Relaxed point defects in Pt2SbP3 (P21)

Each is one defect in a periodic cell, named by the atoms that it adds and removes. Nearby atoms may have rearranged, and its site needn't be the most stable one. Unless it was free, the lattice is the bulk crystal's, which may come from another functional.

Pt in place of one P atom (P23Pt17Sb8, charge -2, atomic moments summing to 0.8 μB), relaxed in r2SCAN+rVV10:
48
Lattice="-5.8285 5.9181 -5.8423 -5.8285 -5.9181 -5.8423 -6.0053 5.9181 6.0191" pbc="T T T"
P -11.028 -0.627 -10.789
P -12.337 0.683 -9.516
P -9.474 0.732 -8.019
P -11.131 3.654 -7.929
Pt -8.88 2.963 -7.478
Pt -11.614 0.042 -7.238
Sb -8.012 -0.641 -6.597
P -12.382 2.338 -6.633
Sb -9.49 2.303 -5.05
P -5.188 -0.642 -5.017
P -11.113 -0.64 -4.889
P -11.121 5.275 -4.87
Pt -5.96 -2.91 -4.345
Pt -11.868 2.949 -4.27
Pt -8.81 -0.04 -4.199
Pt -5.935 3.104 -4.203
Pt -8.805 5.867 -4.183
Pt -14.73 5.866 -4.084
P -6.498 0.713 -3.706
P -8.112 -2.222 -3.594
P -12.433 0.665 -3.609
P -8.112 3.687 -3.567
P -14.029 3.658 -3.518
P -12.421 6.574 -3.512
P -3.639 0.719 -2.158
P -9.552 0.706 -2.095
P -9.553 6.605 -2.089
P -11.121 3.508 -2.028
P -5.21 3.651 -2.013
P -11.212 9.57 -1.995
Pt -2.933 2.918 -1.565
Pt -8.823 2.87 -1.485
Pt -8.856 8.823 -1.495
Pt -5.815 0.061 -1.417
Pt -11.613 5.706 -1.388
Pt -11.722 0.049 -1.34
Sb -2.224 -0.711 -0.739
P -12.466 2.295 -0.7
P -6.536 2.316 -0.746
Sb -8.147 5.233 -0.654
Pt -12.376 8.138 -0.71
Sb -8.16 -0.672 -0.643
Sb -3.685 2.287 0.826
Sb -9.594 2.289 0.913
Sb -9.682 8.209 0.889
Pt -6.036 3.029 1.581
Pt -8.917 5.877 1.738
P -8.202 3.699 2.336

Pt in place of one P atom (P23Pt17Sb8, charge -4, atomic moments summing to 0.7 μB), relaxed in r2SCAN+rVV10:
48
Lattice="-5.8285 5.9181 -5.8423 -5.8285 -5.9181 -5.8423 -6.0053 5.9181 6.0191" pbc="T T T"
P -11.033 -0.632 -10.791
P -12.329 0.678 -9.512
P -9.465 0.714 -8.022
P -11.135 3.667 -7.955
Pt -8.911 2.94 -7.489
Pt -11.605 0.035 -7.227
Sb -8.004 -0.636 -6.603
P -12.37 2.347 -6.647
Sb -9.477 2.301 -5.066
P -5.198 -0.632 -5.035
P -11.119 5.271 -4.883
Pt -5.971 -2.904 -4.353
Pt -11.869 2.953 -4.274
Pt -8.816 -0.039 -4.203
Pt -8.809 5.867 -4.189
Pt -5.921 3.141 -4.125
Pt -14.725 5.866 -4.096
P -6.502 0.756 -3.745
P -8.112 -2.224 -3.599
P -12.432 0.661 -3.608
P -8.112 3.693 -3.567
P -14.044 3.637 -3.528
P -12.414 6.577 -3.533
P -3.63 0.713 -2.158
P -9.553 0.703 -2.095
P -9.547 6.617 -2.097
P -11.136 3.514 -2.035
P -5.195 3.652 -1.979
P -11.206 9.499 -1.955
Pt -2.917 2.914 -1.554
Pt -8.832 2.877 -1.491
Pt -8.831 8.828 -1.493
Pt -5.815 0.072 -1.444
Pt -11.623 5.738 -1.426
Pt -11.713 0.046 -1.331
Sb -2.216 -0.753 -0.745
Sb -8.153 -0.668 -0.653
P -12.456 2.303 -0.711
P -6.535 2.318 -0.738
Sb -8.148 5.236 -0.658
Pt -12.383 8.138 -0.562
Sb -3.682 2.291 0.825
Sb -9.596 2.296 0.914
Sb -9.737 8.205 0.856
P -5.287 5.275 0.961
Pt -6.032 3.027 1.59
Pt -8.927 5.876 1.73
P -8.206 3.69 2.352

Sb in place of one Pt atom (P24Pt15Sb9, charge +1), loosely relaxed in r2SCAN+rVV10:
48
Lattice="-5.8285 5.9181 -5.8423 -5.8285 -5.9181 -5.8423 -6.0053 5.9181 6.0191" pbc="T T T"
P -12.397 0.725 -9.675
P -9.314 0.75 -8.052
P -11.071 3.648 -7.92
Pt -8.75 2.915 -7.41
Sb -11.614 0.037 -7.292
P -12.414 2.496 -6.573
Sb -8.056 -0.703 -6.55
P -5.202 -0.633 -4.984
Sb -9.508 2.291 -5.012
P -5.199 5.268 -5.008
P -11.113 5.285 -4.895
Pt -5.95 -2.905 -4.371
Pt -5.958 2.962 -4.363
Pt -8.806 -0.053 -4.155
Pt -11.861 3.037 -4.249
Pt -8.832 5.866 -4.207
Pt -14.716 5.859 -4.105
P -6.516 0.661 -3.679
P -8.103 -2.239 -3.588
P -12.435 0.674 -3.579
P -8.102 3.679 -3.587
P -12.423 6.578 -3.584
P -14.018 3.679 -3.496
P -3.646 0.709 -2.171
P -9.564 0.719 -2.075
P -5.189 3.445 -2.138
P -9.573 6.644 -2.099
P -11.154 3.626 -1.998
P -11.159 9.53 -1.984
Pt -2.91 2.879 -1.578
Pt -8.863 2.891 -1.497
Pt -8.86 8.836 -1.492
Pt -5.794 0.041 -1.419
Pt -11.719 0.035 -1.328
Pt -11.723 5.957 -1.328
P -6.546 2.305 -0.786
Sb -8.151 -0.665 -0.656
Sb -2.244 -0.675 -0.743
P -12.454 2.324 -0.704
P -12.465 8.231 -0.687
Sb -8.293 5.21 -0.621
Sb -3.687 2.286 0.82
Sb -9.593 2.285 0.906
Sb -9.593 8.205 0.905
P -5.238 5.219 1.086
Pt -6.039 2.988 1.616
Pt -8.92 5.872 1.76
P -8.195 3.682 2.355

Sb in place of one Pt atom (P24Pt15Sb9, charge +3), loosely relaxed in r2SCAN+rVV10:
48
Lattice="-5.8285 5.9181 -5.8423 -5.8285 -5.9181 -5.8423 -6.0053 5.9181 6.0191" pbc="T T T"
P -12.401 0.717 -9.725
P -9.304 0.754 -8.071
P -11.068 3.654 -7.911
Pt -8.766 2.905 -7.416
Sb -11.585 0.043 -7.284
Sb -8.041 -0.708 -6.553
P -12.423 2.495 -6.576
P -5.198 -0.641 -4.965
Sb -9.521 2.297 -5.018
P -5.183 5.242 -4.997
P -11.103 5.282 -4.893
Pt -5.954 -2.905 -4.36
Pt -5.958 2.95 -4.366
Pt -8.814 -0.045 -4.158
Pt -11.872 3.047 -4.245
Pt -8.813 5.859 -4.19
Pt -14.725 5.852 -4.107
P -6.52 0.665 -3.678
P -8.097 -2.214 -3.596
P -12.453 0.698 -3.579
P -8.09 3.686 -3.602
P -12.407 6.581 -3.586
P -14.023 3.678 -3.496
P -3.654 0.721 -2.156
P -9.566 0.736 -2.085
P -5.186 3.442 -2.14
P -9.579 6.663 -2.107
P -11.153 3.634 -1.997
P -11.163 9.53 -1.976
Pt -2.908 2.881 -1.578
Pt -8.864 2.897 -1.507
Pt -8.877 8.833 -1.505
Pt -5.8 0.043 -1.423
Pt -11.705 0.038 -1.339
Pt -11.705 5.956 -1.322
Sb -2.232 -0.687 -0.758
P -6.548 2.302 -0.794
Sb -8.151 -0.665 -0.663
P -12.456 2.328 -0.706
P -12.47 8.224 -0.686
Sb -8.32 5.195 -0.607
Sb -3.686 2.286 0.817
Sb -9.594 2.281 0.91
Sb -9.596 8.183 0.916
P -5.266 5.227 1.132
Pt -6.042 2.984 1.608
Pt -8.896 5.862 1.787
P -8.191 3.669 2.358

Sb in place of one Pt atom (P24Pt15Sb9, charge +2, atomic moments summing to 0.6 μB), loosely relaxed in r2SCAN+rVV10:
48
Lattice="-5.8285 5.9181 -5.8423 -5.8285 -5.9181 -5.8423 -6.0053 5.9181 6.0191" pbc="T T T"
P -12.398 0.72 -9.699
P -9.304 0.753 -8.062
P -11.072 3.649 -7.918
Pt -8.759 2.911 -7.413
Sb -11.596 0.041 -7.291
Sb -8.047 -0.706 -6.55
P -12.419 2.495 -6.576
P -5.201 -0.638 -4.975
Sb -9.515 2.295 -5.014
P -5.19 5.254 -5
P -11.108 5.282 -4.893
Pt -5.956 -2.905 -4.366
Pt -5.963 2.956 -4.365
Pt -8.81 -0.049 -4.161
Pt -11.869 3.041 -4.248
Pt -8.822 5.864 -4.202
Pt -14.723 5.856 -4.107
P -6.517 0.662 -3.677
P -8.105 -2.229 -3.589
P -12.444 0.686 -3.574
P -8.1 3.681 -3.593
P -12.415 6.578 -3.585
P -14.022 3.68 -3.496
P -3.647 0.714 -2.166
P -9.56 0.728 -2.082
P -5.19 3.44 -2.14
P -9.572 6.654 -2.106
P -11.152 3.629 -1.999
P -11.162 9.529 -1.981
Pt -2.911 2.881 -1.578
Pt -8.861 2.895 -1.5
Pt -8.87 8.836 -1.496
Pt -5.793 0.041 -1.42
Pt -11.706 0.038 -1.329
Pt -11.71 5.956 -1.324
P -6.546 2.301 -0.788
Sb -8.151 -0.665 -0.66
Sb -2.237 -0.678 -0.75
P -12.456 2.326 -0.707
P -12.467 8.226 -0.687
Sb -8.306 5.205 -0.616
Sb -3.687 2.286 0.818
Sb -9.596 2.284 0.906
Sb -9.596 8.199 0.908
P -5.253 5.222 1.119
Pt -6.043 2.985 1.612
Pt -8.906 5.872 1.769
P -8.195 3.678 2.355

P in place of one Pt atom (P25Pt15Sb8, charge +1), loosely relaxed in r2SCAN+rVV10:
48
Lattice="-5.8285 5.9181 -5.8423 -5.8285 -5.9181 -5.8423 -6.0053 5.9181 6.0191" pbc="T T T"
P -11.022 -0.642 -10.821
P -12.349 0.672 -9.529
P -9.474 0.721 -8.045
P -11.138 3.651 -7.966
P -8.779 2.899 -7.477
Pt -11.624 0.062 -7.248
Sb -8.055 -0.65 -6.583
P -12.366 2.342 -6.629
P -5.197 -0.636 -4.987
Sb -9.533 2.255 -5.047
P -11.109 5.284 -4.897
Pt -5.968 -2.922 -4.357
Pt -5.933 3.008 -4.336
Pt -8.808 -0.049 -4.176
Pt -11.865 3.01 -4.247
Pt -8.826 5.866 -4.182
Pt -14.713 5.865 -4.092
P -6.514 0.672 -3.672
P -8.11 -2.237 -3.578
P -12.424 0.671 -3.589
P -8.114 3.667 -3.623
P -12.419 6.576 -3.59
P -14.015 3.683 -3.491
P -3.636 0.717 -2.152
P -9.564 0.711 -2.08
P -5.223 3.636 -2.074
P -9.544 6.636 -2.083
P -11.147 3.621 -1.996
P -11.143 9.521 -1.98
Pt -2.93 2.916 -1.581
Pt -8.845 2.896 -1.5
Pt -8.837 8.819 -1.487
Pt -5.807 0.048 -1.42
Pt -11.717 0.03 -1.339
Pt -11.69 5.943 -1.329
P -6.538 2.326 -0.782
Sb -2.227 -0.67 -0.719
P -12.47 2.318 -0.7
P -12.388 8.213 -0.674
Sb -8.159 -0.677 -0.65
Sb -8.157 5.241 -0.648
Sb -3.672 2.287 0.813
Sb -9.6 2.287 0.916
Sb -9.584 8.204 0.907
P -5.29 5.277 0.955
Pt -6.034 2.984 1.588
Pt -8.911 5.856 1.766
P -8.186 3.681 2.359

One P vacancy (P53Pt36Sb18, charge -3), relaxed in r2SCAN+rVV10:
107
Lattice="-5.9169 11.8362 0.0884 0.1768 -5.9181 -11.8615 -11.9222 0 6.1076" pbc="T T T"
Pt -5.865 3.007 -10.26
Pt -2.813 -0.056 -10.205
Pt -8.734 5.853 -10.118
P -2.122 -2.242 -9.605
P -6.431 0.674 -9.615
P -6.427 6.576 -9.609
P -8.056 3.648 -9.548
P -3.551 0.735 -8.097
P -5.166 -2.293 -7.991
P -9.471 0.729 -8.021
P -5.144 3.634 -7.988
P -9.475 6.634 -8.01
P -11.055 3.651 -7.839
Pt -2.868 -3.025 -7.489
Pt -8.774 -3.011 -7.422
Pt -8.765 2.9 -7.398
Pt -5.71 0.046 -7.347
Pt -11.629 0.05 -7.266
Pt -5.711 5.957 -7.346
Pt -11.629 5.973 -7.24
P -6.482 -3.589 -6.707
Sb -2.169 -0.682 -6.673
P -6.456 2.328 -6.701
P -6.479 8.245 -6.703
Sb -8.076 -0.674 -6.584
P -12.374 2.331 -6.615
Sb -8.073 5.24 -6.581
Sb -13.989 5.254 -6.483
Sb -3.589 2.291 -5.096
Sb -9.51 -3.624 -5.006
P -5.198 -0.647 -4.957
Sb -9.509 2.27 -4.996
P -5.189 5.29 -4.978
Sb -9.521 8.201 -4.994
P -11.109 -0.642 -4.887
Sb -15.426 2.294 -4.905
P -11.128 5.297 -4.858
P -17.041 5.288 -4.801
Pt -5.954 -2.908 -4.346
Pt -2.896 -0.055 -4.278
Pt -5.949 3.002 -4.329
Pt -5.939 8.919 -4.331
Pt -11.895 -2.916 -4.248
Pt -8.807 -0.069 -4.173
Pt -11.871 2.965 -4.235
Pt -8.806 5.86 -4.183
Pt -14.732 5.864 -4.094
P -2.191 -2.236 -3.669
P -6.497 0.647 -3.662
P -6.497 6.584 -3.68
P -8.096 -2.25 -3.556
P -12.425 0.648 -3.59
P -8.105 3.675 -3.579
P -14.013 3.687 -3.483
P -12.418 6.602 -3.521
P -3.644 0.718 -2.175
P -5.239 3.623 -2.06
P -9.564 6.639 -2.085
P -11.217 -2.274 -1.998
P -9.524 0.67 -2.038
P -11.127 3.553 -1.987
P -15.473 6.65 -1.993
P -11.259 9.442 -1.885
Pt -2.935 2.901 -1.575
Pt -8.991 -3.002 -1.527
Pt -8.846 2.869 -1.479
Pt -8.84 8.81 -1.491
Pt -5.782 0.062 -1.419
Pt -14.763 2.924 -1.379
Pt -11.637 5.833 -1.371
Pt -5.785 5.964 -1.415
Pt -11.734 0.029 -1.321
P -6.545 2.323 -0.763
P -6.549 8.232 -0.764
Sb -2.257 -0.693 -0.748
P -12.457 2.325 -0.686
Sb -8.158 5.235 -0.667
Sb -8.097 -0.779 -0.633
Sb -14.016 5.3 -0.573
Sb -3.692 2.276 0.825
Sb -9.6 2.281 0.917
Sb -9.707 8.199 0.869
P -5.301 -0.654 0.968
P -11.202 -0.636 1.039
P -11.206 5.317 0.997
P -5.291 5.296 0.955
Sb -15.477 8.21 0.982
Pt -6.037 3.021 1.597
Pt -8.905 -0.054 1.742
Pt -11.953 3.015 1.682
Pt -8.912 5.875 1.731
Pt -14.811 5.869 1.832
Pt -11.971 8.982 1.811
P -12.512 0.662 2.335
P -6.596 0.678 2.253
P -8.198 3.694 2.334
P -12.51 6.623 2.311
P -14.107 3.691 2.429
P -14.126 9.612 2.456
P -9.649 0.727 3.849
P -11.254 3.635 3.942
P -15.554 6.656 3.937
P -17.162 9.533 4.05
Pt -11.811 0.041 4.597
Pt -14.86 8.831 4.556
P -12.564 2.323 5.227
Sb -14.166 5.244 5.363
